Relaxed crystal structures

Sc2WSi2 (P4/mbm), relaxed in r2SCAN:
{"group": "P4/mbm", "cell": {"a": 6.662, "c": 3.842}, "sites": [["W", "2a", 0, 0, 0], ["Sc", "4h", 0.1766, 0.6766, 0.5], ["Si", "4g", 0.371, 0.871, 0]]}

Zr2NbSi2 (Cmmm), relaxed in r2SCAN:
{"group": "Cmmm", "cell": {"a": 9.852, "b": 9.982, "c": 3.581}, "sites": [["Zr", "4e", 0.25, 0.25, 0], ["Zr", "4j", 0, 0.3266, 0.5], ["Nb", "4h", 0.1697, 0, 0.5], ["Si", "4g", 0.3731, 0, 0], ["Si", "4i", 0, 0.1198, 0]]}

Zr2NbSi2 (C2/m), relaxed in r2SCAN:
{"group": "C2/m", "cell": {"a": 11.264, "b": 3.718, "c": 9.955, "beta": 118.47}, "sites": [["Zr", "4i", 0.9832, 0, 0.3134], ["Zr", "4i", 0.192, 0, 0.1099], ["Nb", "4i", 0.2846, 0, 0.6296], ["Si", "4i", 0.3819, 0, 0.4366], ["Si", "4i", 0.484, 0, 0.1106]]}
